Relaxed structures: P42/mnm MgH2(110) on R-3m LaCuO2(01-12)

4 cells of MgH2(110) on 3 of LaCuO2(01-12), with [1-10] along [01-1-1]; the film is strained by −3.8% and −4.2% in the plane and +0.9% along its normal. The learned potential PET-MAD placed the film on the substrate, for up to three pairs of terminations. DFT then relaxed up to 6 Å on each side of the interface, with the rest of the substrate held and the rest of the film rigid, and the same atoms of each slab alone.

The interface (18 Cu, 96 H, 18 La, 48 Mg and 36 O atoms), relaxed in r2SCAN+rVV10:
216
Lattice="0 6.0539 0 -11.4957 0 0 0 0 50.4" pbc="T T F"
O -11.492 4.649 7.146
O -7.66 4.649 7.146
O -3.828 4.649 7.146
La -9.576 5.849 7.63
La -5.744 5.849 7.63
La -1.912 5.849 7.63
Cu -11.489 2.964 7.722
Cu -7.657 2.964 7.722
Cu -3.825 2.964 7.722
O -11.491 1.242 8.226
O -7.659 1.242 8.226
O -3.827 1.242 8.226
O -9.575 5.856 9.98
O -5.743 5.856 9.98
O -1.911 5.856 9.98
La -7.663 1.182 10.624
La -3.832 1.182 10.624
La 0 1.182 10.624
Cu -9.576 4.185 10.65
Cu -5.744 4.185 10.65
Cu -1.912 4.185 10.65
O -9.579 2.508 11.295
O -5.747 2.508 11.295
O -1.915 2.508 11.295
O -7.664 1.064 13.058
O -3.832 1.064 13.058
O 0 1.064 13.058
La -9.58 2.416 13.716
La -5.748 2.416 13.716
La -1.916 2.416 13.716
Cu -7.664 5.443 13.716
Cu -3.832 5.443 13.716
Cu 0 5.443 13.716
O -7.664 3.768 14.373
O -3.832 3.768 14.373
O 0 3.768 14.373
O -9.58 2.276 16.147
O -5.748 2.276 16.147
O -1.916 2.276 16.147
Cu -9.58 0.602 16.805
Cu -5.748 0.602 16.805
Cu -1.916 0.602 16.805
La -7.664 3.629 16.805
La -3.832 3.629 16.805
La 0 3.629 16.805
O -9.58 4.981 17.462
O -5.748 4.981 17.462
O -1.916 4.981 17.462
O -3.833 3.532 19.24
O -7.659 3.501 19.252
O -0.008 3.501 19.252
Cu -3.834 1.88 19.922
La -9.581 4.896 19.863
La -5.75 4.867 19.909
La -1.917 4.868 19.908
Cu -7.661 1.851 19.971
Cu -0.007 1.851 19.971
O -7.656 0.175 20.635
O -3.834 0.22 20.594
O -0.011 0.175 20.636
O -9.581 4.604 22.188
O -5.642 4.743 22.299
O -2.029 4.742 22.298
Cu -9.583 2.915 22.828
La -3.835 0.167 22.938
Cu -1.865 3.049 22.955
Cu -5.806 3.05 22.957
La -11.465 5.927 23.008
La -7.701 5.929 23.007
O -9.585 1.298 23.639
O -5.96 1.402 23.725
O -1.71 1.401 23.722
H -6.741 4.517 24.83
H -0.94 4.519 24.831
H -3.841 4.629 24.798
H -9.59 4.764 24.858
Mg -9.588 1.509 25.642
H -11.187 0.378 25.667
H -7.988 0.377 25.668
Mg -6.574 1.659 25.659
Mg -1.106 1.658 25.657
H -11.035 2.713 25.9
H -8.142 2.713 25.9
H -5.161 0.43 26.032
H -2.523 0.43 26.024
H -5.207 2.812 26.107
H -2.475 2.812 26.104
Mg -11.027 4.558 26.137
Mg -8.151 4.558 26.136
Mg -5.276 4.644 26.07
Mg -2.406 4.644 26.069
Mg -3.841 1.65 26.44
H -6.71 4.623 27.342
H -3.841 4.624 27.34
H -0.973 4.624 27.342
H -9.589 4.642 27.359
H -9.59 1.465 27.794
H -6.672 1.546 27.888
H -1.013 1.544 27.887
H -3.841 1.543 28.182
Mg -11.025 1.543 29.125
Mg -8.155 1.544 29.126
H -11.021 3.387 29.202
H -8.158 3.387 29.203
H -5.274 3.395 29.242
H -2.409 3.395 29.242
Mg -5.316 1.551 29.301
Mg -2.369 1.551 29.302
Mg -9.59 4.584 29.284
Mg -6.713 4.577 29.258
Mg -3.842 4.588 29.268
Mg -0.971 4.577 29.258
H -11.03 5.761 29.258
H -8.149 5.761 29.258
H -5.28 5.765 29.273
H -2.404 5.765 29.274
H -9.59 1.55 30.505
H -6.716 1.55 30.505
H -3.842 1.55 30.505
H -0.968 1.55 30.505
H -9.59 4.578 31.18
H -6.716 4.578 31.18
H -3.842 4.578 31.18
H -0.968 4.578 31.18
H -11.027 0.364 32.436
H -8.153 0.364 32.436
H -5.279 0.364 32.436
H -2.405 0.364 32.436
Mg -9.59 1.551 32.436
Mg -6.717 1.551 32.436
Mg -3.843 1.551 32.436
Mg -0.969 1.551 32.436
H -11.027 2.737 32.436
H -8.153 2.737 32.436
H -5.279 2.737 32.436
H -2.405 2.737 32.436
Mg -11.026 4.578 32.436
Mg -8.152 4.578 32.436
Mg -5.279 4.578 32.436
Mg -2.405 4.578 32.436
H -9.59 4.577 33.692
H -6.716 4.577 33.692
H -3.842 4.577 33.692
H -0.968 4.577 33.692
H -9.59 1.551 34.367
H -6.716 1.551 34.367
H -3.842 1.551 34.367
H -0.968 1.551 34.367
Mg -11.026 1.551 35.623
Mg -8.152 1.551 35.623
Mg -5.279 1.551 35.623
Mg -2.405 1.551 35.623
H -11.027 3.391 35.623
H -8.153 3.391 35.623
H -5.279 3.391 35.623
H -2.405 3.391 35.623
Mg -9.59 4.578 35.623
Mg -6.717 4.578 35.623
Mg -3.843 4.578 35.623
Mg -0.969 4.578 35.623
H -11.027 5.764 35.623
H -8.153 5.764 35.623
H -5.279 5.764 35.623
H -2.405 5.764 35.623
H -9.59 1.55 36.879
H -6.716 1.55 36.879
H -3.842 1.55 36.879
H -0.968 1.55 36.879
H -9.59 4.578 37.554
H -6.716 4.578 37.554
H -3.842 4.578 37.554
H -0.968 4.578 37.554
Mg -11.026 4.574 38.746
Mg -8.152 4.574 38.746
Mg -5.278 4.574 38.746
Mg -2.404 4.574 38.746
H -11.025 0.353 38.785
H -8.152 0.353 38.785
H -5.278 0.353 38.785
H -2.404 0.353 38.785
H -11.025 2.74 38.788
H -8.152 2.74 38.788
H -5.278 2.74 38.788
H -2.404 2.74 38.788
Mg -9.588 1.546 38.882
Mg -6.714 1.546 38.882
Mg -3.84 1.546 38.882
Mg -0.967 1.546 38.882
H -9.589 4.589 39.998
H -6.715 4.589 39.998
H -3.841 4.589 39.998
H -0.967 4.589 39.998
H -9.59 1.527 40.807
H -6.716 1.527 40.807
H -3.842 1.527 40.807
H -0.969 1.527 40.807
Mg -9.585 4.571 41.838
Mg -6.711 4.571 41.838
Mg -3.837 4.571 41.838
Mg -0.963 4.571 41.838
H -11.022 3.421 42.067
H -8.148 3.421 42.067
H -5.274 3.421 42.067
H -2.401 3.421 42.067
H -11.022 5.715 42.104
H -8.149 5.715 42.104
H -5.275 5.715 42.104
H -2.401 5.715 42.104
Mg -11.02 1.544 42.24
Mg -8.146 1.544 42.24
Mg -5.272 1.544 42.24
Mg -2.398 1.544 42.24
H -9.583 1.551 43.376
H -6.709 1.551 43.376
H -3.835 1.551 43.376
H -0.961 1.551 43.376

The strained slab of P42/mnm MgH2(110) alone (96 H and 48 Mg atoms), relaxed in r2SCAN+rVV10:
144
Lattice="0 6.0539 0 -11.4957 0 0 0 0 32" pbc="T T F"
H -9.591 4.344 6.665
H -3.844 4.343 6.666
H -6.718 3.735 6.844
H -0.969 3.74 6.841
H -11.116 0.441 7.539
H -8.067 0.441 7.54
H -5.368 0.442 7.54
H -2.319 0.441 7.541
Mg -11.014 4.515 7.823
Mg -8.169 4.515 7.824
Mg -5.266 4.515 7.824
Mg -2.421 4.515 7.823
Mg -6.717 1.801 8.031
Mg -0.969 1.799 8.032
Mg -9.591 1.362 8.23
Mg -3.843 1.363 8.23
H -10.878 2.704 8.378
H -8.306 2.704 8.38
H -5.129 2.705 8.381
H -2.557 2.704 8.378
H -6.718 4.702 9.156
H -0.97 4.701 9.156
H -9.592 4.932 9.159
H -3.844 4.931 9.159
H -6.718 1.415 9.927
H -0.97 1.414 9.927
H -9.592 1.336 10.048
H -3.844 1.335 10.048
H -11.014 3.38 11.09
H -8.171 3.38 11.09
H -5.266 3.38 11.091
H -2.423 3.38 11.09
Mg -9.592 4.613 11.133
Mg -6.718 4.576 11.127
Mg -3.845 4.613 11.133
Mg -0.971 4.575 11.127
Mg -11.038 1.536 11.225
Mg -8.147 1.536 11.225
Mg -5.29 1.536 11.225
Mg -2.399 1.536 11.225
H -11.046 5.751 11.266
H -8.138 5.752 11.265
H -5.298 5.752 11.266
H -2.39 5.751 11.266
H -9.593 1.551 12.44
H -6.719 1.551 12.44
H -3.845 1.551 12.44
H -0.971 1.551 12.44
H -9.592 4.578 13.116
H -6.718 4.578 13.116
H -3.845 4.578 13.116
H -0.971 4.578 13.116
H -11.03 0.365 14.371
H -8.156 0.365 14.371
H -5.282 0.365 14.371
H -2.408 0.365 14.371
Mg -9.593 1.552 14.371
Mg -6.719 1.552 14.371
Mg -3.845 1.552 14.371
Mg -0.971 1.552 14.371
H -11.03 2.737 14.371
H -8.156 2.737 14.371
H -5.282 2.737 14.371
H -2.408 2.737 14.371
Mg -11.029 4.579 14.371
Mg -8.155 4.579 14.371
Mg -5.281 4.579 14.371
Mg -2.407 4.579 14.371
H -9.593 4.577 15.627
H -6.719 4.577 15.627
H -3.845 4.577 15.627
H -0.971 4.577 15.627
H -9.592 1.551 16.303
H -6.718 1.551 16.303
H -3.845 1.551 16.303
H -0.971 1.551 16.303
Mg -11.029 1.552 17.558
Mg -8.155 1.552 17.558
Mg -5.281 1.552 17.558
Mg -2.407 1.552 17.558
H -11.03 3.392 17.558
H -8.156 3.392 17.558
H -5.282 3.392 17.558
H -2.408 3.392 17.558
Mg -9.593 4.578 17.558
Mg -6.719 4.578 17.558
Mg -3.845 4.578 17.558
Mg -0.971 4.578 17.558
H -11.03 5.764 17.558
H -8.156 5.764 17.558
H -5.282 5.764 17.558
H -2.408 5.764 17.558
H -9.593 1.551 18.814
H -6.719 1.551 18.814
H -3.845 1.551 18.814
H -0.971 1.551 18.814
H -9.592 4.578 19.49
H -6.718 4.578 19.49
H -3.845 4.578 19.49
H -0.971 4.578 19.49
H -11.028 0.354 20.721
H -8.154 0.354 20.721
H -5.28 0.354 20.721
H -2.406 0.354 20.721
H -11.028 2.741 20.724
H -8.154 2.741 20.724
H -5.28 2.741 20.724
H -2.406 2.741 20.724
Mg -11.029 4.575 20.681
Mg -8.155 4.575 20.681
Mg -5.281 4.575 20.681
Mg -2.407 4.575 20.681
Mg -9.591 1.546 20.817
Mg -6.717 1.546 20.817
Mg -3.843 1.546 20.817
Mg -0.969 1.546 20.817
H -9.591 4.59 21.933
H -6.717 4.59 21.933
H -3.843 4.59 21.933
H -0.97 4.59 21.933
H -9.593 1.528 22.742
H -6.719 1.528 22.742
H -3.845 1.528 22.742
H -0.971 1.528 22.742
Mg -9.588 4.572 23.773
Mg -6.714 4.572 23.773
Mg -3.84 4.572 23.773
Mg -0.966 4.572 23.773
H -11.025 3.421 24.002
H -8.151 3.421 24.002
H -5.277 3.421 24.002
H -2.403 3.421 24.002
H -11.025 5.716 24.039
H -8.151 5.716 24.039
H -5.277 5.716 24.039
H -2.403 5.716 24.039
Mg -11.022 1.544 24.175
Mg -8.148 1.544 24.175
Mg -5.274 1.544 24.175
Mg -2.4 1.544 24.175
H -9.586 1.551 25.311
H -6.712 1.551 25.311
H -3.838 1.551 25.311
H -0.964 1.551 25.311
